Relaxed structures from a DFT study of interstitial Te inside the layer in free-standing monolayer GaTe

They can include metastable forms and reference structures, such as a clean host or a free molecule. Learned potentials proposed many of the starting structures, and made any amorphous part.

A slab (Ga72Te73, charge +2), relaxed in r2SCAN+rVV10:
145
Lattice="24.3866 0 0 -12.1933 21.1194 0 0 0 21" pbc="T T F"
Te 0.362 2.164 7.447
Te -2.038 6.156 7.769
Te 4.173 2.335 7.975
Te 8.183 2.345 8.02
Te 2.054 5.908 7.975
Te 6.131 5.878 7.994
Te 4.083 9.415 8.007
Te 8.143 9.396 8.038
Te -2.032 12.916 8.043
Te 2.039 12.931 8.039
Te 10.16 12.904 8.049
Te -8.112 16.4 8.03
Te -4.05 16.418 8.046
Te 12.188 16.415 8.026
Te -10.106 19.877 7.954
Te -6.052 19.925 7.998
Te 12.233 2.346 8.079
Te 10.183 5.869 8.056
Te 14.238 5.865 8.097
Te -4.073 9.373 8.109
Te 0.024 9.445 8.051
Te 12.198 9.384 8.063
Te 16.252 9.379 8.077
Te -6.089 12.894 8.05
Te 6.1 12.918 8.053
Te 14.226 12.899 8.055
Te 0.009 16.433 8.064
Te 4.06 16.429 8.073
Te 8.118 16.424 8.056
Te -2.006 19.946 8.054
Te 6.058 19.931 8.117
Te 2.045 19.96 8.103
Te 10.105 19.961 8.119
Te 16.326 2.351 8.207
Ga -1.559 3.696 8.198
Te 18.274 5.844 8.189
Te 20.337 2.374 8.314
Ga 2.083 3.497 9.094
Ga 0.076 0.002 9.15
Ga 0.034 7.086 9.243
Ga -8.088 21.089 9.227
Ga 8.148 0.001 9.293
Ga 6.17 3.542 9.268
Ga 10.185 3.526 9.32
Ga 12.19 7.05 9.341
Ga 4.119 7.07 9.251
Ga 8.145 7.053 9.297
Ga -2.026 10.593 9.32
Ga 2.081 10.599 9.3
Ga 6.114 10.567 9.302
Ga 10.165 10.562 9.318
Ga 14.213 10.565 9.334
Ga 18.258 10.577 9.343
Ga -4.064 14.08 9.319
Ga 0.004 14.084 9.318
Ga 4.068 14.077 9.325
Ga 8.134 14.071 9.322
Ga 12.19 14.07 9.311
Ga 16.262 14.065 9.313
Ga -6.086 17.59 9.293
Ga -2.029 17.6 9.32
Ga 2.031 17.598 9.347
Ga 10.166 17.55 9.316
Ga 14.238 17.554 9.283
Ga 12.192 0.003 9.351
Ga 14.215 3.538 9.381
Ga 20.314 7.039 9.379
Ga 16.214 7.076 9.391
Ga 6.088 17.554 9.353
Ga 4.044 21.096 9.424
Ga 8.052 20.98 9.468
Ga 18.228 3.592 9.572
Te 22.328 2.528 10.455
Ga 2.009 3.543 11.547
Ga -12.148 21.07 11.612
Ga 8.124 0.004 11.72
Ga 6.106 3.541 11.69
Ga 10.135 3.525 11.748
Ga -0.005 7.041 11.686
Ga 8.127 7.049 11.726
Ga 4.102 7.068 11.676
Ga -2.036 10.592 11.741
Ga 2.063 10.576 11.722
Ga 6.105 10.561 11.73
Ga 10.156 10.562 11.745
Ga -4.071 14.085 11.746
Ga -0.003 14.078 11.746
Ga 12.186 14.075 11.74
Ga 16.251 14.083 11.741
Ga -6.099 17.602 11.72
Ga -2.04 17.6 11.747
Ga 10.156 17.552 11.74
Ga 14.224 17.573 11.71
Ga -8.112 21.098 11.651
Ga 12.171 0 11.777
Ga 14.163 3.536 11.807
Ga 12.173 7.053 11.769
Ga 16.205 7.072 11.817
Ga 20.29 7.067 11.821
Ga 14.205 10.57 11.763
Ga 18.245 10.595 11.766
Ga 4.058 14.064 11.752
Ga 8.13 14.069 11.75
Ga 2.019 17.588 11.775
Ga 6.081 17.554 11.782
Ga 4.027 21.091 11.849
Ga 8.058 21.112 11.926
Ga 18.23 3.517 12.013
Ga 22.049 3.621 12.803
Te 3.999 2.356 12.855
Te 2.035 5.841 12.865
Te -10.147 19.952 12.932
Te 10.22 19.955 12.943
Te 0.028 2.334 12.97
Te 8.09 2.346 12.992
Te 12.141 2.345 13.046
Te 6.081 5.867 12.974
Te 10.137 5.869 13.011
Te -4.082 9.433 13.005
Te 0.008 9.376 12.953
Te 4.066 9.375 12.988
Te 8.122 9.384 13.001
Te 12.178 9.397 13.026
Te -6.105 12.93 13.024
Te -2.036 12.915 13.019
Te 2.023 12.895 13.015
Te 6.095 12.897 13.007
Te 10.161 12.906 13.012
Te 14.219 12.921 13.01
Te -8.133 16.438 12.989
Te -4.078 16.433 13.001
Te -0.017 16.416 13.019
Te 4.046 16.398 13.036
Te 8.134 16.416 13.031
Te 12.2 16.427 13.003
Te -2.062 19.945 13.014
Te -6.113 19.959 12.969
Te 16.152 2.328 13.118
Te 14.191 5.878 13.07
Te 18.265 5.927 13.114
Te 16.236 9.418 13.057
Te 1.986 19.923 13.068
Te 6.044 19.874 13.116
Te -2.031 6.115 13.257
Te 20.019 2.192 13.553

A slab (Ga72Te73, charge +2), relaxed in r2SCAN+rVV10:
145
Lattice="24.3866 0 0 -12.1933 21.1194 0 0 0 21" pbc="T T F"
Te 0.024 2.754 7.449
Te -9.912 19.804 7.77
Te 4.112 2.349 7.981
Te 8.163 2.355 8.009
Te 6.124 5.895 7.996
Te 10.176 5.879 8.041
Te 18.279 5.873 8.026
Te -2.064 5.956 7.958
Te 2.076 5.97 7.979
Te -4.078 9.42 8.031
Te 0.006 9.442 8
Te 4.09 9.438 8.024
Te -2.031 12.928 8.048
Te -4.054 16.427 8.045
Te -2.007 19.946 8.041
Te 12.205 2.349 8.055
Te 16.251 2.344 8.058
Te 20.308 2.298 8.119
Te 14.224 5.872 8.051
Te 8.142 9.408 8.059
Te 12.194 9.398 8.064
Te 16.253 9.395 8.056
Te -6.101 12.925 8.051
Te 2.046 12.935 8.057
Te 6.116 12.944 8.082
Te 10.167 12.923 8.099
Te 14.218 12.909 8.077
Te -8.143 16.431 8.112
Te 0.013 16.437 8.067
Te 4.085 16.436 8.106
Te -6.034 19.944 8.054
Te 2.034 19.947 8.075
Te 6.068 19.927 8.117
Ga 0.382 0.321 8.197
Te 12.169 16.428 8.188
Te 8.167 16.488 8.204
Te 10.191 19.949 8.315
Ga -1.99 3.59 9.15
Ga 2.036 3.578 9.097
Ga 4.12 0.011 9.247
Ga -0.005 7.097 9.23
Ga 8.187 0.028 9.302
Ga 12.194 0.009 9.327
Ga 10.176 3.537 9.305
Ga 14.221 3.534 9.323
Ga 6.151 3.557 9.255
Ga 18.251 3.555 9.316
Ga 12.197 7.047 9.32
Ga 16.249 7.046 9.312
Ga 4.12 7.097 9.272
Ga 8.148 7.052 9.301
Ga 20.289 7.08 9.284
Ga -6.106 10.577 9.314
Ga -2.033 10.579 9.294
Ga 2.043 10.582 9.296
Ga 6.114 10.581 9.323
Ga 10.168 10.557 9.343
Ga 14.224 10.551 9.335
Ga 16.257 14.048 9.344
Ga -4.063 14.086 9.32
Ga 0.004 14.088 9.323
Ga -6.062 17.594 9.322
Ga -2.025 17.607 9.32
Ga 2.032 17.605 9.35
Ga 16.218 0.021 9.354
Ga 12.205 14.028 9.392
Ga 4.068 14.082 9.353
Ga 8.14 14.067 9.382
Ga 6.068 17.601 9.424
Ga 14.221 17.601 9.378
Ga 20.167 0.012 9.469
Ga 10.193 17.512 9.57
Te 23.516 0.484 10.458
Ga 2.042 3.493 11.548
Ga -2.053 3.594 11.612
Ga 4.063 -0.001 11.689
Ga 8.159 0.024 11.725
Ga 6.14 3.544 11.679
Ga 10.166 3.532 11.733
Ga 18.247 3.545 11.741
Ga 4.088 7.042 11.694
Ga 8.136 7.038 11.73
Ga 12.193 7.039 11.747
Ga 16.251 7.041 11.74
Ga -0.009 7.071 11.653
Ga 20.297 7.059 11.711
Ga -6.097 10.558 11.741
Ga -2.031 10.562 11.721
Ga 2.034 10.56 11.723
Ga -4.062 14.077 11.748
Ga -0.002 14.078 11.749
Ga -6.069 17.585 11.743
Ga -2.033 17.603 11.748
Ga 12.177 0.008 11.754
Ga 16.212 0.014 11.782
Ga 14.217 3.532 11.752
Ga 6.089 10.539 11.751
Ga 10.163 10.541 11.771
Ga 14.225 10.541 11.763
Ga 8.111 14.023 11.807
Ga 12.197 14.023 11.818
Ga 16.267 14.028 11.766
Ga 4.055 14.066 11.78
Ga 2.017 17.6 11.777
Ga 6.056 17.588 11.849
Ga 14.235 17.564 11.82
Ga 8.086 21.069 11.926
Ga 10.129 17.549 12.011
Ga 12.128 20.802 12.8
Te 4.043 2.366 12.867
Te 20.36 2.399 12.944
Te 2.007 5.809 12.858
Te -2.021 5.883 12.935
Te 0.001 2.378 12.966
Te 8.12 2.359 12.991
Te 12.185 2.355 13.01
Te 16.252 2.361 13.032
Te 6.09 5.858 12.978
Te 10.157 5.867 13.004
Te 14.226 5.872 13.013
Te 18.295 5.877 13.005
Te -4.057 9.384 12.99
Te 0.004 9.371 12.972
Te 4.045 9.357 12.995
Te 8.12 9.369 13.013
Te 12.196 9.374 13.028
Te 16.268 9.378 13.011
Te -6.08 12.893 13.025
Te -2.032 12.897 13.003
Te 2.018 12.887 13.017
Te 6.071 12.866 13.048
Te -8.097 16.392 13.005
Te -4.058 16.424 13.021
Te -0.016 16.422 13.022
Te -2.046 19.949 13.017
Te -6.101 19.964 12.955
Te 2.001 19.95 13.037
Te 10.155 12.877 13.07
Te 14.244 12.876 13.058
Te 8.06 16.348 13.12
Te 4.024 16.404 13.069
Te 12.236 16.38 13.113
Te 6.009 19.942 13.117
Te -9.944 19.827 13.262
Te 9.874 19.764 13.551

A slab (Ga72Te73, charge +2, net moment 2 μB), relaxed in r2SCAN+rVV10:
145
Lattice="24.3866 0 0 -12.1933 21.1194 0 0 0 21" pbc="T T F"
Te 0.221 2.25 7.531
Te 20.105 2.249 7.531
Te -2.03 6.066 7.718
Te 8.125 2.356 8.028
Te 12.197 2.356 8.026
Te 6.097 5.874 7.997
Te 10.162 5.87 8.012
Te 14.226 5.875 7.994
Te 4.063 9.382 8.007
Te 8.126 9.383 8.039
Te 12.199 9.383 8.037
Te 16.261 9.384 8.004
Te -6.094 12.898 8.003
Te -2.031 12.898 8.009
Te 2.031 12.898 8.003
Te 6.09 12.912 8.039
Te 14.234 12.912 8.037
Te -8.126 16.421 8.011
Te -4.068 16.412 8.042
Te 0.006 16.412 8.041
Te 4.063 16.42 8.009
Te 8.132 16.449 8.02
Te 12.194 16.449 8.02
Te -10.145 19.936 8.041
Te -6.086 19.941 8.027
Te 2.024 19.94 8.024
Te 6.085 19.935 8.035
Te 4.046 2.357 8.104
Te 16.277 2.357 8.098
Ga 22.355 3.514 8.137
Te 2.028 5.853 8.084
Te 18.296 5.854 8.08
Te -4.07 9.377 8.052
Te 0.008 9.376 8.053
Te 10.163 12.915 8.068
Te -2.031 19.947 8.061
Te 10.162 20.027 8.16
Ga 8.121 0.014 9.28
Ga 12.204 0.013 9.279
Ga 0.061 0.144 9.262
Ga 20.262 0.142 9.261
Ga 1.902 3.468 9.262
Ga 10.162 3.533 9.282
Ga 18.419 3.468 9.257
Ga 6.108 3.552 9.287
Ga 14.216 3.553 9.284
Ga -4.02 7.007 9.272
Ga -0.042 7.006 9.275
Ga 8.127 7.028 9.282
Ga 12.197 7.029 9.281
Ga 4.091 7.051 9.288
Ga 16.233 7.052 9.285
Ga 10.163 10.549 9.279
Ga -2.031 10.566 9.285
Ga 2.051 10.565 9.285
Ga 6.086 10.556 9.281
Ga 14.238 10.557 9.28
Ga 18.273 10.565 9.284
Ga -8.108 14.079 9.283
Ga -4.065 14.053 9.28
Ga 0.002 14.053 9.28
Ga 4.045 14.08 9.283
Ga 8.118 14.103 9.279
Ga 12.208 14.103 9.279
Ga -10.149 17.589 9.287
Ga -6.104 17.591 9.282
Ga -2.031 17.583 9.278
Ga 2.042 17.591 9.28
Ga 6.086 17.589 9.284
Ga 10.163 17.607 9.29
Ga -8.113 21.099 9.287
Ga 4.052 21.098 9.282
Te 22.36 2.555 10.499
Ga 8.121 0.013 11.715
Ga 12.203 0.013 11.713
Ga 0.06 0.143 11.74
Ga 20.262 0.142 11.739
Ga 1.904 3.469 11.74
Ga 10.163 3.533 11.711
Ga 18.421 3.47 11.734
Ga 6.109 3.552 11.711
Ga 14.217 3.552 11.707
Ga -4.021 7.006 11.719
Ga -0.042 7.007 11.722
Ga 8.127 7.028 11.711
Ga 12.197 7.028 11.71
Ga 4.091 7.05 11.709
Ga 16.234 7.051 11.706
Ga 10.163 10.549 11.714
Ga -2.031 10.566 11.706
Ga 2.051 10.565 11.707
Ga 6.086 10.556 11.713
Ga 14.239 10.557 11.711
Ga 18.274 10.565 11.706
Ga -8.107 14.079 11.709
Ga -4.064 14.053 11.71
Ga 0.003 14.053 11.71
Ga 4.045 14.08 11.709
Ga 8.117 14.103 11.716
Ga 12.208 14.103 11.716
Ga -10.149 17.589 11.713
Ga -6.104 17.591 11.713
Ga -2.031 17.583 11.714
Ga 2.042 17.591 11.711
Ga 6.087 17.589 11.71
Ga 10.163 17.608 11.71
Ga -8.113 21.098 11.715
Ga 4.051 21.099 11.709
Te 10.161 20.027 12.843
Te 4.048 2.357 12.898
Te 16.278 2.357 12.893
Ga -2.029 3.515 12.86
Te 2.029 5.855 12.916
Te 18.295 5.854 12.912
Te -4.07 9.377 12.939
Te 0.008 9.378 12.94
Te 10.163 12.914 12.927
Te -2.03 19.947 12.932
Te 8.128 2.356 12.968
Te 12.199 2.356 12.965
Te 6.099 5.875 13
Te 10.163 5.871 12.98
Te 14.227 5.874 12.996
Te 4.063 9.384 12.987
Te 8.126 9.383 12.955
Te 12.2 9.383 12.955
Te 16.262 9.383 12.986
Te -6.093 12.897 12.987
Te -2.031 12.898 12.98
Te 2.031 12.898 12.988
Te 6.089 12.912 12.955
Te 14.235 12.911 12.956
Te -8.124 16.419 12.984
Te -4.067 16.411 12.95
Te 0.006 16.412 12.95
Te 4.063 16.42 12.983
Te 8.13 16.449 12.976
Te 12.194 16.448 12.978
Te -10.146 19.935 12.961
Te -6.084 19.939 12.97
Te 2.024 19.94 12.968
Te 6.082 19.935 12.959
Te -2.032 6.067 13.277
Te 0.22 2.25 13.469
Te 20.103 2.252 13.464

A slab (Ga72Te73), relaxed in r2SCAN+rVV10:
145
Lattice="24.3866 0 0 -12.1933 21.1194 0 0 0 21" pbc="T T F"
Te 9.967 19.832 7.463
Te 0.045 2.592 7.601
Te -9.928 19.864 7.604
Te 12.209 2.349 8.049
Te 16.277 2.34 8.025
Te 8.147 2.358 8.026
Te 6.115 5.876 8.026
Te 10.177 5.876 8.043
Te 14.239 5.868 8.042
Te 18.305 5.853 8.022
Te -4.058 9.381 8.039
Te 0.002 9.387 8.029
Te 4.067 9.39 8.035
Te 8.138 9.398 8.049
Te 12.202 9.397 8.042
Te -6.098 12.914 8.039
Te -2.037 12.903 8.048
Te 2.027 12.897 8.045
Te 6.094 12.907 8.038
Te 10.166 12.926 8.025
Te 14.221 12.926 8.022
Te -4.062 16.426 8.028
Te -0.01 16.425 8.045
Te 4.039 16.411 8.027
Te -2.027 19.946 8.034
Te 2.032 19.943 8.039
Ga 0.045 0.027 8.136
Te 4.07 2.351 8.115
Te -2.027 5.841 8.093
Te 2.055 5.866 8.1
Te 16.264 9.39 8.052
Te -8.148 16.443 8.093
Te 8.106 16.421 8.054
Te 12.173 16.5 8.149
Te 6.079 19.928 8.051
Te -6.084 19.965 8.094
Te 20.376 2.291 8.15
Ga 8.163 0.025 9.305
Ga 16.259 -0.001 9.299
Ga -1.891 3.43 9.282
Ga 1.955 3.469 9.282
Ga 6.138 3.544 9.305
Ga 10.176 3.529 9.3
Ga 14.253 3.518 9.297
Ga 18.299 3.513 9.3
Ga 8.144 7.048 9.3
Ga 12.21 7.049 9.3
Ga 16.279 7.031 9.297
Ga 20.314 7.035 9.304
Ga 0.002 7.057 9.308
Ga 4.104 7.057 9.308
Ga -6.086 10.566 9.3
Ga -2.028 10.553 9.302
Ga 2.03 10.552 9.302
Ga 6.096 10.567 9.301
Ga 10.173 10.584 9.297
Ga 14.229 10.581 9.297
Ga -4.067 14.086 9.301
Ga -0.003 14.078 9.302
Ga 4.059 14.076 9.3
Ga 8.129 14.08 9.299
Ga 12.193 14.091 9.3
Ga 16.25 14.073 9.303
Ga -6.08 17.593 9.305
Ga -2.039 17.601 9.301
Ga 2.027 17.596 9.3
Ga 6.063 17.58 9.296
Ga -10.168 17.765 9.281
Ga 10.103 17.786 9.26
Ga 8.257 20.975 9.26
Ga -8.207 21.078 9.279
Ga 0.005 21.115 9.3
Te 11.508 20.732 10.494
Ga 8.163 0.025 11.724
Ga 16.259 -0.001 11.721
Ga -1.893 3.435 11.739
Ga 1.956 3.471 11.746
Ga 6.138 3.544 11.724
Ga 10.176 3.529 11.728
Ga 14.253 3.518 11.726
Ga 18.298 3.514 11.718
Ga 8.143 7.048 11.729
Ga 12.21 7.049 11.725
Ga 16.278 7.031 11.726
Ga 20.314 7.036 11.724
Ga 0.002 7.057 11.727
Ga 4.103 7.056 11.726
Ga -6.086 10.566 11.727
Ga -2.028 10.553 11.73
Ga 2.03 10.552 11.73
Ga 6.096 10.567 11.727
Ga 10.173 10.584 11.726
Ga 14.229 10.581 11.726
Ga -4.067 14.086 11.729
Ga -0.003 14.078 11.728
Ga 4.059 14.076 11.726
Ga 8.129 14.081 11.721
Ga 12.193 14.09 11.718
Ga 16.25 14.074 11.723
Ga -6.08 17.592 11.724
Ga -2.039 17.601 11.729
Ga 2.027 17.596 11.726
Ga 6.063 17.581 11.721
Ga -10.167 17.761 11.738
Ga 10.104 17.785 11.746
Ga 8.256 20.976 11.746
Ga -8.205 21.079 11.743
Ga 0.005 21.115 11.727
Ga 0.049 0.03 12.85
Te 4.071 2.35 12.912
Te 20.375 2.289 12.864
Te -2.029 5.84 12.937
Te 2.055 5.865 12.935
Te -8.149 16.443 12.935
Te 12.171 16.5 12.866
Te -6.086 19.966 12.933
Te 12.21 2.349 12.977
Te 16.278 2.34 12.995
Te 8.147 2.358 13.003
Te 6.117 5.876 13.005
Te 10.179 5.876 12.984
Te 14.239 5.868 12.981
Te 18.304 5.851 13
Te -4.06 9.381 12.99
Te 0.002 9.388 13.004
Te 4.069 9.392 12.996
Te 8.14 9.4 12.977
Te 12.202 9.397 12.981
Te 16.263 9.389 12.973
Te -6.099 12.914 12.99
Te -2.037 12.903 12.983
Te 2.028 12.899 12.984
Te 6.096 12.909 12.986
Te 10.166 12.928 12.995
Te 14.219 12.926 13
Te -4.063 16.427 13.002
Te -0.008 16.426 12.984
Te 4.042 16.413 12.996
Te 8.11 16.425 12.961
Te -2.026 19.947 12.995
Te 2.034 19.944 12.986
Te 6.084 19.93 12.965
Te 0.041 2.584 13.416
Te -9.935 19.865 13.41
Te 9.976 19.838 13.537

A slab (Ga72Te73), relaxed in r2SCAN+rVV10:
145
Lattice="24.3866 0 0 -12.1933 21.1194 0 0 0 21" pbc="T T F"
Te 20.131 2.235 7.463
Te 0.231 2.262 7.596
Te -1.989 6.108 7.592
Te 8.135 2.346 8.024
Te 12.193 2.344 8.029
Te 16.243 2.329 8.045
Te 6.115 5.878 8.016
Te 10.177 5.868 8.042
Te 14.245 5.86 8.017
Te 4.084 9.395 8.013
Te 8.146 9.395 8.035
Te 12.206 9.387 8.036
Te 16.271 9.372 8.013
Te -6.093 12.9 8.028
Te -2.032 12.907 8.013
Te 2.036 12.911 8.02
Te 6.107 12.918 8.04
Te 10.169 12.916 8.037
Te 14.23 12.909 8.045
Te -8.132 16.433 8.03
Te -4.071 16.423 8.035
Te -0.006 16.418 8.031
Te 4.063 16.428 8.028
Te 8.134 16.446 8.018
Te 12.188 16.444 8.016
Te -6.095 19.946 8.017
Te -2.042 19.945 8.033
Te 2.008 19.932 8.016
Te 6.076 19.942 8.047
Te 4.076 2.365 8.085
Ga -1.985 3.547 8.141
Te 18.344 5.811 8.141
Te 2.039 5.869 8.102
Te -4.061 9.361 8.079
Te 0.023 9.385 8.082
Te -10.18 19.961 8.083
Te 10.141 20.019 8.144
Ga 8.121 0.001 9.29
Ga -0.005 0.165 9.274
Ga 20.265 0.184 9.258
Ga 18.42 3.377 9.256
Ga 1.953 3.478 9.269
Ga 6.131 3.544 9.295
Ga 10.166 3.514 9.291
Ga 14.226 3.519 9.29
Ga -3.924 6.951 9.27
Ga -0.076 6.99 9.267
Ga 8.143 7.048 9.292
Ga 12.221 7.037 9.291
Ga 16.267 7.033 9.292
Ga 4.106 7.063 9.293
Ga -2.03 10.576 9.29
Ga 2.071 10.577 9.291
Ga 6.111 10.567 9.29
Ga 10.177 10.568 9.295
Ga 14.246 10.55 9.291
Ga 18.281 10.555 9.292
Ga -8.119 14.085 9.291
Ga -4.061 14.072 9.288
Ga -0.002 14.072 9.286
Ga 4.063 14.086 9.288
Ga 8.141 14.104 9.291
Ga 12.196 14.101 9.292
Ga -6.101 17.605 9.29
Ga -2.036 17.597 9.289
Ga 2.026 17.596 9.287
Ga 6.097 17.6 9.291
Ga 10.16 17.61 9.295
Ga 14.217 17.593 9.296
Ga -8.113 21.112 9.295
Ga -0.006 21.115 9.289
Ga 4.031 21.1 9.288
Te 21.669 3.13 10.499
Ga 8.121 0.001 11.718
Ga -0.006 0.163 11.731
Ga 20.265 0.185 11.743
Ga 18.422 3.376 11.741
Ga 1.953 3.479 11.733
Ga 6.131 3.544 11.713
Ga 10.167 3.514 11.718
Ga 14.227 3.518 11.712
Ga -3.924 6.951 11.727
Ga -0.075 6.991 11.731
Ga 8.143 7.048 11.72
Ga 12.221 7.037 11.719
Ga 16.267 7.033 11.71
Ga 4.106 7.063 11.712
Ga -2.031 10.577 11.709
Ga 2.071 10.577 11.709
Ga 6.111 10.567 11.718
Ga 10.177 10.568 11.719
Ga 14.246 10.55 11.72
Ga 18.281 10.555 11.712
Ga -8.119 14.085 11.719
Ga -4.061 14.072 11.716
Ga -0.003 14.072 11.714
Ga 4.063 14.086 11.715
Ga 8.141 14.104 11.719
Ga 12.196 14.1 11.721
Ga -6.101 17.605 11.718
Ga -2.036 17.597 11.714
Ga 2.026 17.596 11.714
Ga 6.097 17.6 11.712
Ga 10.16 17.609 11.713
Ga 14.217 17.593 11.715
Ga -8.113 21.111 11.714
Ga -0.005 21.115 11.715
Ga 4.031 21.1 11.713
Te 4.075 2.366 12.922
Ga -1.985 3.548 12.856
Te 18.345 5.809 12.857
Te 2.037 5.87 12.9
Te -4.06 9.36 12.921
Te 0.023 9.385 12.918
Te -10.181 19.962 12.925
Te 10.139 20.02 12.86
Te 8.135 2.346 12.985
Te 12.195 2.343 12.976
Te 16.245 2.33 12.954
Te 6.114 5.877 12.993
Te 10.177 5.867 12.969
Te 14.247 5.858 12.987
Te 4.082 9.396 12.991
Te 8.144 9.395 12.977
Te 12.207 9.387 12.976
Te 16.273 9.37 12.992
Te -6.091 12.899 12.978
Te -2.031 12.906 12.987
Te 2.035 12.911 12.981
Te 6.105 12.919 12.967
Te 10.168 12.916 12.976
Te 14.231 12.908 12.966
Te -8.131 16.432 12.98
Te -4.069 16.422 12.97
Te -0.005 16.417 12.97
Te 4.062 16.428 12.975
Te 8.132 16.447 12.988
Te 12.187 16.445 12.995
Te -6.095 19.946 12.991
Te -2.041 19.944 12.972
Te 2.009 19.932 12.986
Te 6.076 19.943 12.954
Te 0.23 2.264 13.404
Te -1.989 6.108 13.404
Te 20.132 2.236 13.537

A slab (Ga72Te73), relaxed in r2SCAN+rVV10:
145
Lattice="24.3866 0 0 -12.1933 21.1194 0 0 0 21" pbc="T T F"
Te 11.998 16.315 7.463
Te -7.902 16.343 7.596
Te -10.12 20.186 7.599
Te 16.269 2.349 8.031
Te 20.334 2.333 8.011
Te 8.145 2.357 8.011
Te 12.207 2.357 8.03
Te -2.029 5.862 8.025
Te 2.031 5.868 8.013
Te 6.097 5.871 8.02
Te 10.168 5.88 8.036
Te 14.232 5.878 8.031
Te 18.294 5.871 8.04
Te -4.068 9.395 8.025
Te -0.007 9.384 8.033
Te 4.057 9.379 8.03
Te 8.125 9.389 8.026
Te 12.196 9.407 8.014
Te 16.251 9.406 8.011
Te -2.033 12.908 8.013
Te 2.021 12.907 8.031
Te 6.07 12.893 8.015
Te 10.137 12.902 8.044
Te 0.003 16.428 8.02
Te 4.063 16.425 8.026
Te 8.112 16.411 8.046
Te 2.046 19.95 8.037
Te 6.114 19.941 8.015
Te -2.017 19.959 8.012
Te 0.002 2.322 8.078
Te 4.084 2.346 8.081
Te -6.119 12.924 8.078
Te 14.201 12.98 8.142
Te -4.057 16.447 8.082
Ga -10.118 17.626 8.143
Te -6.093 19.95 8.1
Te 10.211 19.891 8.141
Ga 8.168 0.024 9.291
Ga 12.205 0.01 9.287
Ga 16.283 -0.001 9.286
Ga 2.032 3.538 9.29
Ga 6.132 3.537 9.291
Ga 10.173 3.529 9.286
Ga 14.239 3.53 9.288
Ga 18.308 3.512 9.286
Ga 22.344 3.517 9.29
Ga -4.056 7.047 9.287
Ga 0.002 7.034 9.287
Ga 4.06 7.033 9.286
Ga 8.125 7.047 9.286
Ga 12.203 7.065 9.286
Ga 16.259 7.062 9.286
Ga -2.038 10.567 9.287
Ga 2.027 10.559 9.287
Ga 6.089 10.557 9.286
Ga 10.159 10.561 9.289
Ga 14.223 10.569 9.291
Ga 18.28 10.556 9.291
Ga -4.051 14.073 9.291
Ga -0.01 14.082 9.286
Ga 4.057 14.077 9.286
Ga 8.093 14.06 9.287
Ga -8.138 14.243 9.272
Ga 12.132 14.262 9.258
Ga 10.288 17.458 9.257
Ga -6.18 17.559 9.268
Ga -2.001 17.625 9.291
Ga 2.035 17.596 9.287
Ga 6.094 17.601 9.289
Ga -12.058 21.033 9.271
Ga -8.205 21.071 9.268
Ga 8.136 21.114 9.291
Te 13.539 17.197 10.5
Ga 8.168 0.024 11.71
Ga 12.206 0.01 11.715
Ga 16.283 0 11.715
Ga 2.032 3.538 11.709
Ga 6.132 3.537 11.709
Ga 10.173 3.529 11.715
Ga 14.24 3.53 11.713
Ga 18.308 3.513 11.715
Ga 22.343 3.517 11.71
Ga -4.055 7.047 11.714
Ga 0.002 7.035 11.714
Ga 4.06 7.033 11.714
Ga 8.125 7.047 11.713
Ga 12.203 7.065 11.714
Ga 16.259 7.062 11.715
Ga -2.038 10.567 11.715
Ga 2.027 10.559 11.713
Ga 6.089 10.557 11.713
Ga 10.159 10.56 11.711
Ga 14.223 10.569 11.709
Ga 18.281 10.555 11.71
Ga -4.05 14.073 11.71
Ga -0.01 14.082 11.714
Ga 4.056 14.078 11.713
Ga 8.093 14.06 11.712
Ga -8.138 14.243 11.73
Ga 12.131 14.261 11.744
Ga 10.289 17.457 11.743
Ga -6.179 17.559 11.732
Ga -2.001 17.625 11.709
Ga 2.035 17.596 11.713
Ga 6.094 17.601 11.711
Ga -12.058 21.033 11.728
Ga -8.204 21.071 11.732
Ga 8.135 21.114 11.708
Te 0.002 2.322 12.921
Te 4.085 2.346 12.919
Te -6.119 12.924 12.922
Te 14.202 12.979 12.858
Te -4.056 16.447 12.919
Ga -10.118 17.625 12.856
Te -6.093 19.95 12.9
Te 10.212 19.891 12.858
Te 16.269 2.349 12.97
Te 20.334 2.333 12.989
Te 8.145 2.357 12.989
Te 12.207 2.357 12.972
Te -2.029 5.862 12.976
Te 2.031 5.868 12.987
Te 6.097 5.871 12.98
Te 10.169 5.88 12.964
Te 14.232 5.878 12.97
Te 18.294 5.87 12.961
Te -4.068 9.394 12.976
Te -0.007 9.384 12.968
Te 4.057 9.379 12.97
Te 8.125 9.388 12.973
Te 12.196 9.407 12.985
Te 16.251 9.406 12.989
Te -2.032 12.908 12.988
Te 2.021 12.907 12.97
Te 6.07 12.893 12.984
Te 10.136 12.902 12.955
Te 0.003 16.428 12.98
Te 4.063 16.425 12.974
Te 8.112 16.41 12.953
Te 2.046 19.949 12.964
Te 6.115 19.941 12.985
Te -2.016 19.959 12.989
Te -7.902 16.344 13.405
Te -10.12 20.186 13.401
Te 11.998 16.314 13.537
